Relaxed structures: P42/mnm ZnF2(110) on I-42d CdGeAs2(101)

4 cells of ZnF2(110) on 2 of CdGeAs2(101), with [001] along [010]; the film is strained by −3.8% and −4.9% in the plane and +3.2% along its normal. The learned potential PET-MAD placed the film on the substrate, for up to three pairs of terminations. DFT then relaxed up to 6 Å on each side of the interface, with the rest of the substrate held and the rest of the film rigid, and the same atoms of each slab alone.

The interface (40 As, 20 Cd, 96 F, 20 Ge and 48 Zn atoms), relaxed in r2SCAN+rVV10:
224
Lattice="5.96 0 0 0 12.7451 0 0 0 61.44" pbc="T T F"
As 0.977 7.256 6.913
Cd 2.906 5.736 7.392
Cd 2.511 8.999 8.184
As 1.268 11.304 8.439
As 4.722 4.447 8.598
Ge 0.043 6.516 9.034
As 1.612 2.264 9.403
Ge 2.651 0.144 9.591
As 4.61 8.47 9.706
Ge 5.907 10.433 10.32
Ge 3.029 4.044 10.358
As 1.523 5.924 10.906
As 4.539 12.382 10.934
Cd 0.113 1.718 11.58
Cd 2.962 7.969 11.699
As 1.303 9.923 12.313
As 4.316 3.532 12.352
Cd 0 5.48 12.987
Cd 2.98 11.852 12.987
As 1.49 1.129 13.796
As 4.47 7.501 13.796
Ge 2.98 2.99 14.304
Ge 0 9.363 14.304
As 1.661 4.932 14.962
As 4.641 11.304 14.962
Ge 0 0.501 15.621
Ge 2.98 6.873 15.621
As 4.47 2.362 16.128
As 1.49 8.735 16.128
Cd 0 4.384 16.938
Cd 2.98 10.756 16.938
As 4.299 6.325 17.596
As 1.319 12.698 17.596
Cd 2.98 1.894 18.255
Cd 0 8.267 18.255
As 1.49 3.916 19.064
As 4.47 10.288 19.064
Ge 2.98 5.777 19.572
Ge 0 12.15 19.572
As 4.641 1.346 20.23
As 1.661 7.719 20.23
Ge 0 3.288 20.889
Ge 2.98 9.66 20.889
As 4.47 5.149 21.396
As 1.49 11.522 21.396
Cd 2.98 0.798 22.206
Cd 0 7.171 22.206
As 1.319 2.74 22.865
As 4.299 9.112 22.865
Cd 2.98 4.681 23.523
Cd 0 11.054 23.523
As 4.47 0.33 24.333
As 1.49 6.703 24.333
Ge 0 2.192 24.84
Ge 2.98 8.564 24.84
As 4.641 4.133 25.499
As 1.661 10.506 25.499
Ge 0 6.075 26.157
Ge 2.98 12.448 26.157
As 1.49 1.564 26.665
As 4.47 7.937 26.665
Cd 2.98 3.585 27.474
Cd 0 9.958 27.474
As 1.339 5.555 28.098
As 4.288 11.897 28.161
Cd 0.057 1.041 28.811
Cd 3.096 7.372 28.891
As 4.544 3.092 29.517
As 1.589 9.473 29.544
Ge 0.046 5 30.067
Ge 2.972 11.411 30.167
As 1.626 0.571 30.876
Ge 5.67 8.915 30.863
As 4.616 6.795 31.038
Ge 2.986 2.599 31.324
As 1.841 4.724 31.725
As 4.23 10.436 32.046
Cd 5.645 12.589 32.55
As 4.254 1.98 33.291
Cd 5.958 3.865 33.26
F 0.087 5.533 34.842
F 0.202 12.029 34.791
F 3.171 11.969 34.842
F 3.157 5.454 34.863
Zn 3.169 2.081 35.397
F 1.51 3.364 35.571
F 1.649 9.803 35.742
F 4.665 9.79 35.731
F 4.586 3.419 36.141
Zn 1.655 5.341 36.069
Zn 1.696 11.809 36.093
Zn 4.655 11.787 36.09
Zn 4.582 5.381 36.194
F 1.664 7.373 36.191
F 1.737 1.037 36.338
F 4.63 7.384 36.291
Zn 0.177 8.628 36.321
Zn 3.146 8.665 36.304
Zn 0.154 2.213 36.435
F 4.625 0.966 36.451
F 0.205 5.304 37.506
F 3.165 11.501 37.503
F 0.203 11.571 37.47
F 3.072 5.36 37.553
F 0.199 2.449 38.334
F 3.133 2.407 38.3
F 0.185 8.769 38.26
F 3.153 8.751 38.252
F 1.662 0.342 39.439
F 4.647 6.743 39.448
F 4.671 0.348 39.454
F 1.66 6.753 39.5
Zn 3.167 11.845 39.544
Zn 1.702 2.287 39.635
Zn 4.608 2.293 39.594
Zn 3.149 5.445 39.581
Zn 0.18 5.454 39.571
Zn 0.186 11.82 39.567
F 4.652 4.227 39.717
Zn 1.673 8.659 39.658
Zn 4.648 8.65 39.655
F 1.681 10.572 39.703
F 4.652 10.568 39.686
F 1.657 4.224 39.765
F 0.18 2.264 40.98
F 3.16 2.264 40.98
F 0.18 8.637 40.98
F 3.16 8.637 40.98
F 0.181 5.442 41.649
F 3.161 5.442 41.649
F 0.181 11.814 41.649
F 3.161 11.814 41.649
F 1.672 0.996 43.021
F 4.652 0.996 43.021
Zn 0.181 2.261 43.023
Zn 3.162 2.261 43.023
F 1.671 3.525 43.027
F 4.651 3.525 43.027
Zn 1.671 5.447 43.023
Zn 4.65 5.447 43.023
F 1.672 7.368 43.021
F 4.652 7.368 43.021
Zn 0.181 8.633 43.023
Zn 3.162 8.633 43.023
F 1.671 9.897 43.027
F 4.651 9.897 43.027
Zn 1.671 11.819 43.023
Zn 4.65 11.819 43.023
F 0.18 5.45 44.398
F 3.16 5.45 44.398
F 0.18 11.823 44.398
F 3.16 11.823 44.398
F 0.181 2.255 45.066
F 3.161 2.255 45.066
F 0.181 8.628 45.066
F 3.161 8.628 45.066
F 1.671 0.338 46.444
F 4.651 0.338 46.444
Zn 1.671 2.26 46.441
Zn 4.65 2.26 46.441
F 1.672 4.182 46.439
F 4.652 4.182 46.439
Zn 0.181 5.447 46.441
Zn 3.162 5.447 46.441
F 1.671 6.711 46.444
F 4.651 6.711 46.444
Zn 1.671 8.633 46.441
Zn 4.65 8.633 46.441
F 1.672 10.555 46.439
F 4.652 10.555 46.439
Zn 0.181 11.819 46.441
Zn 3.162 11.819 46.441
F 0.18 2.264 47.815
F 3.16 2.264 47.815
F 0.18 8.637 47.815
F 3.16 8.637 47.815
F 0.181 5.442 48.484
F 3.161 5.442 48.484
F 0.181 11.814 48.484
F 3.161 11.814 48.484
F 1.671 1.029 49.691
F 4.651 1.029 49.691
F 1.671 7.401 49.691
F 4.651 7.401 49.691
Zn 1.671 5.473 49.806
Zn 4.651 5.473 49.806
Zn 1.671 11.846 49.806
Zn 4.651 11.846 49.806
Zn 0.18 2.26 49.932
Zn 3.16 2.26 49.932
Zn 0.18 8.632 49.932
Zn 3.16 8.632 49.932
F 1.669 3.551 50.032
F 4.649 3.551 50.032
F 1.669 9.923 50.032
F 4.649 9.923 50.032
F 0.18 5.663 51.16
F 3.16 5.663 51.16
F 0.18 12.036 51.16
F 3.16 12.036 51.16
F 0.182 1.972 51.963
F 3.162 1.972 51.963
F 0.182 8.345 51.963
F 3.162 8.345 51.963
F 1.675 4.187 52.922
F 4.655 4.187 52.922
F 1.675 10.559 52.922
F 4.655 10.559 52.922
Zn 0.184 5.436 53.12
Zn 3.164 5.436 53.12
Zn 0.184 11.809 53.12
Zn 3.164 11.809 53.12
Zn 1.675 2.214 53.419
Zn 4.655 2.214 53.419
Zn 1.675 8.586 53.419
Zn 4.655 8.586 53.419
F 1.673 0.181 53.748
F 4.653 0.181 53.748
F 1.673 6.554 53.748
F 4.653 6.554 53.748
F 0.184 2.552 54.582
F 3.164 2.552 54.582
F 0.184 8.925 54.582
F 3.164 8.925 54.582

The strained slab of P42/mnm ZnF2(110) alone (96 F and 48 Zn atoms), relaxed in r2SCAN+rVV10:
144
Lattice="5.96 0 0 0 12.7451 0 0 0 33.6" pbc="T T F"
F 3.767 5.637 6.93
F 0.787 5.258 6.953
F 3.766 11.742 7.002
F 0.787 11.017 7.224
F 2.195 1.176 7.837
F 5.337 1.177 7.836
F 2.168 7.734 7.852
F 5.365 7.734 7.852
Zn 2.263 5.662 8.11
Zn 5.271 5.662 8.11
Zn 2.287 11.915 8.219
Zn 5.246 11.916 8.218
Zn 3.766 2.214 8.445
Zn 0.786 2.491 8.396
F 2.367 3.612 8.417
F 5.165 3.612 8.418
Zn 0.786 9.112 8.365
Zn 3.767 8.584 8.54
F 2.451 10.033 8.873
F 5.082 10.034 8.872
F 0.786 5.748 9.574
F 3.766 5.887 9.559
F 0.786 12.205 9.6
F 3.767 12.374 9.62
F 3.766 2.235 10.39
F 0.785 2.268 10.352
F 0.786 8.593 10.361
F 3.766 8.417 10.476
F 2.301 4.303 11.508
F 5.231 4.303 11.509
Zn 0.786 5.559 11.621
Zn 3.766 5.634 11.611
F 2.292 10.68 11.569
F 5.239 10.68 11.57
Zn 3.765 11.985 11.647
Zn 2.272 2.391 11.749
Zn 5.259 2.391 11.749
Zn 2.258 8.745 11.742
Zn 5.273 8.745 11.742
Zn 0.785 11.94 11.661
F 2.257 0.467 11.829
F 5.274 0.468 11.83
F 2.246 6.811 11.873
F 5.286 6.811 11.873
F 0.785 2.412 13.072
F 3.765 2.412 13.072
F 0.785 8.785 13.072
F 3.765 8.785 13.072
F 0.786 5.59 13.741
F 3.766 5.59 13.741
F 0.786 11.963 13.741
F 3.766 11.963 13.741
F 2.277 1.144 15.113
F 5.257 1.144 15.113
Zn 0.786 2.409 15.115
Zn 3.766 2.409 15.115
F 2.276 3.673 15.118
F 5.256 3.673 15.118
Zn 2.276 5.595 15.115
Zn 5.255 5.595 15.115
F 2.277 7.517 15.113
F 5.257 7.517 15.113
Zn 0.786 8.781 15.115
Zn 3.766 8.781 15.115
F 2.276 10.046 15.118
F 5.256 10.046 15.118
Zn 2.276 11.968 15.115
Zn 5.255 11.968 15.115
F 0.785 5.599 16.49
F 3.765 5.599 16.49
F 0.785 11.971 16.49
F 3.765 11.971 16.49
F 0.786 2.404 17.158
F 3.766 2.404 17.158
F 0.786 8.776 17.158
F 3.766 8.776 17.158
F 2.276 0.487 18.536
F 5.256 0.487 18.536
Zn 2.276 2.409 18.533
Zn 5.255 2.409 18.533
F 2.277 4.33 18.531
F 5.257 4.33 18.531
Zn 0.786 5.595 18.532
Zn 3.766 5.595 18.532
F 2.276 6.859 18.536
F 5.256 6.859 18.536
Zn 2.276 8.781 18.533
Zn 5.255 8.781 18.533
F 2.277 10.703 18.531
F 5.257 10.703 18.531
Zn 0.786 11.968 18.532
Zn 3.766 11.968 18.532
F 0.785 2.412 19.907
F 3.765 2.412 19.907
F 0.785 8.785 19.907
F 3.765 8.785 19.907
F 0.786 5.59 20.576
F 3.766 5.59 20.576
F 0.786 11.963 20.576
F 3.766 11.963 20.576
F 2.276 1.177 21.782
F 5.256 1.177 21.782
F 2.276 7.55 21.782
F 5.256 7.55 21.782
Zn 2.276 5.622 21.898
Zn 5.256 5.622 21.898
Zn 2.276 11.994 21.898
Zn 5.256 11.994 21.898
Zn 0.785 2.408 22.024
Zn 3.765 2.408 22.024
Zn 0.785 8.78 22.024
Zn 3.765 8.78 22.024
F 2.274 3.699 22.124
F 5.255 3.699 22.124
F 2.274 10.071 22.124
F 5.255 10.071 22.124
F 0.785 5.812 23.251
F 3.765 5.812 23.251
F 0.785 12.184 23.251
F 3.765 12.184 23.251
F 0.787 2.12 24.055
F 3.767 2.12 24.055
F 0.787 8.493 24.055
F 3.767 8.493 24.055
F 2.28 4.335 25.014
F 5.26 4.335 25.014
F 2.28 10.708 25.014
F 5.26 10.708 25.014
Zn 0.789 5.584 25.212
Zn 3.769 5.584 25.212
Zn 0.789 11.957 25.212
Zn 3.769 11.957 25.212
Zn 2.28 2.362 25.511
Zn 5.26 2.362 25.511
Zn 2.28 8.734 25.511
Zn 5.26 8.734 25.511
F 2.278 0.33 25.84
F 5.258 0.33 25.84
F 2.278 6.702 25.84
F 5.258 6.702 25.84
F 0.789 2.701 26.674
F 3.769 2.701 26.674
F 0.789 9.073 26.674
F 3.769 9.073 26.674
